Relaxed structures: R-3c Ga2O3(01-12) on Cmc21 Si2N2O(100)

1 cell of Ga2O3(01-12) on 1 of Si2N2O(100), with [2-1-10] along [001]; the film is strained by +3.2% and −2.7% in the plane and +0.1% along its normal. The learned potential PET-MAD placed the film on the substrate, for up to three pairs of terminations. DFT then relaxed up to 6 Å on each side of the interface, with the rest of the substrate held and the rest of the film rigid, and the same atoms of each slab alone.

The interface (20 Ga, 20 N, 40 O and 20 Si atoms), relaxed in r2SCAN+rVV10:
100
Lattice="4.8488 0 0 0 5.4893 0 0 0 53.76" pbc="T T F"
O 0.34 1.614 6.784
Si 0.057 1.877 8.253
N 3.216 2.065 8.825
N 0.759 3.452 8.85
Si 2.4 3.494 8.812
N 3.203 4.841 9.343
N 0.746 0.736 9.441
Si 2.412 0.851 9.744
Si 0.031 4.72 9.752
O 2.706 1.145 11.317
O 0.224 4.321 11.317
Si 2.423 0.83 12.886
Si 4.848 4.659 12.886
N 0.749 0.682 13.248
N 3.174 4.807 13.248
N 3.174 2.062 13.825
N 0.749 3.427 13.825
Si 4.848 1.915 14.187
Si 2.423 3.575 14.187
O 0.255 1.574 15.755
O 2.679 3.915 15.755
Si 4.848 1.915 17.323
Si 2.423 3.575 17.323
N 3.174 2.062 17.685
N 0.749 3.427 17.685
N 0.749 0.682 18.262
N 3.174 4.807 18.262
Si 2.423 0.83 18.624
Si 4.848 4.659 18.624
O 2.679 1.171 20.192
O 0.255 4.319 20.192
Si 2.423 0.83 21.76
Si 4.848 4.659 21.76
N 0.749 0.682 22.122
N 3.174 4.807 22.122
N 3.174 2.062 22.699
N 0.749 3.427 22.699
Si 4.848 1.915 23.062
Si 2.423 3.575 23.062
O 0.322 1.564 24.608
O 2.646 3.933 24.635
Si 0.012 1.841 26.178
Si 2.426 3.504 26.194
N 3.171 1.963 26.421
N 0.761 3.336 26.628
N 0.752 0.583 27.095
N 3.178 4.704 27.192
Si 2.432 0.77 27.429
Si 0.013 4.587 27.568
O 2.715 1.315 28.909
O 0.292 4.38 29.184
Ga 1.966 1.254 30.502
O 0.204 1.755 30.473
Ga 4.338 3.522 30.529
O 3.239 5.309 31.234
O 2.815 2.736 31.327
Ga 4.361 1.116 32.087
Ga 2.027 4.211 32.234
O 0.293 3.579 32.374
O 1.253 0.586 32.523
O 3.7 1.578 33.814
O 2.79 4.325 33.933
Ga 2.002 0.797 34.246
Ga 4.482 3.511 34.166
O 1.069 2.334 34.952
O 0.544 5.059 34.995
Ga 4.464 1.108 35.739
Ga 2.019 3.851 35.738
O 2.769 0.307 36.078
O 3.715 3.053 36.078
O 0.345 1.258 37.509
O 1.29 4.003 37.507
Ga 2.04 0.459 37.847
Ga 4.444 3.205 37.847
O 2.979 1.989 38.61
O 3.505 4.732 38.611
Ga 4.443 0.773 39.373
Ga 2.04 3.518 39.374
O 0.345 2.718 39.714
O 1.29 5.464 39.714
O 3.714 0.924 41.142
O 2.769 3.669 41.144
Ga 2.019 0.126 41.483
Ga 4.465 2.87 41.483
O 1.081 1.653 42.247
O 0.555 4.399 42.246
Ga 4.465 0.445 42.998
Ga 2.018 3.189 42.997
O 3.704 2.386 43.372
O 2.782 5.129 43.374
O 0.371 0.581 44.727
O 1.269 3.325 44.727
Ga 4.411 2.547 45.157
Ga 2.075 5.292 45.159
O 2.986 1.323 45.977
O 3.501 4.066 45.979
Ga 4.596 0.184 46.54
Ga 1.889 2.928 46.539
O 0.352 1.983 46.953
O 1.284 4.728 46.953

The strained slab of R-3c Ga2O3(01-12) alone (20 Ga and 30 O atoms), relaxed in r2SCAN+rVV10:
50
Lattice="4.8488 0 0 0 5.4893 0 0 0 30.24" pbc="T T F"
O 0.403 2.019 6.797
O 1.327 4.764 6.796
Ga 1.936 1.07 7.2
Ga 4.642 3.814 7.2
O 3.028 2.672 7.761
O 3.55 5.416 7.761
Ga 4.458 1.45 8.578
Ga 2.119 4.195 8.577
O 1.314 0.68 9.017
O 0.415 3.424 9.017
O 3.751 1.613 10.36
O 2.824 4.358 10.36
Ga 2.064 0.812 10.742
Ga 4.511 3.557 10.741
O 1.129 2.341 11.505
O 0.598 5.086 11.504
Ga 4.51 1.131 12.242
Ga 2.065 3.875 12.241
O 2.815 0.331 12.581
O 3.761 3.076 12.581
O 0.391 1.281 14.012
O 1.336 4.026 14.01
Ga 2.086 0.482 14.35
Ga 4.49 3.228 14.35
O 3.025 2.012 15.113
O 3.551 4.755 15.114
Ga 4.489 0.796 15.876
Ga 2.086 3.541 15.877
O 0.391 2.741 16.217
O 1.336 5.487 16.217
O 3.76 0.948 17.645
O 2.815 3.692 17.647
Ga 2.065 0.149 17.986
Ga 4.511 2.893 17.986
O 1.127 1.677 18.75
O 0.601 4.422 18.749
Ga 4.511 0.468 19.502
Ga 2.064 3.212 19.5
O 3.75 2.409 19.875
O 2.828 5.152 19.877
O 0.417 0.605 21.23
O 1.315 3.348 21.23
Ga 4.457 2.57 21.661
Ga 2.12 5.315 21.662
O 3.032 1.346 22.48
O 3.547 4.089 22.482
Ga 4.642 0.207 23.043
Ga 1.935 2.951 23.043
O 0.398 2.006 23.456
O 1.33 4.751 23.456
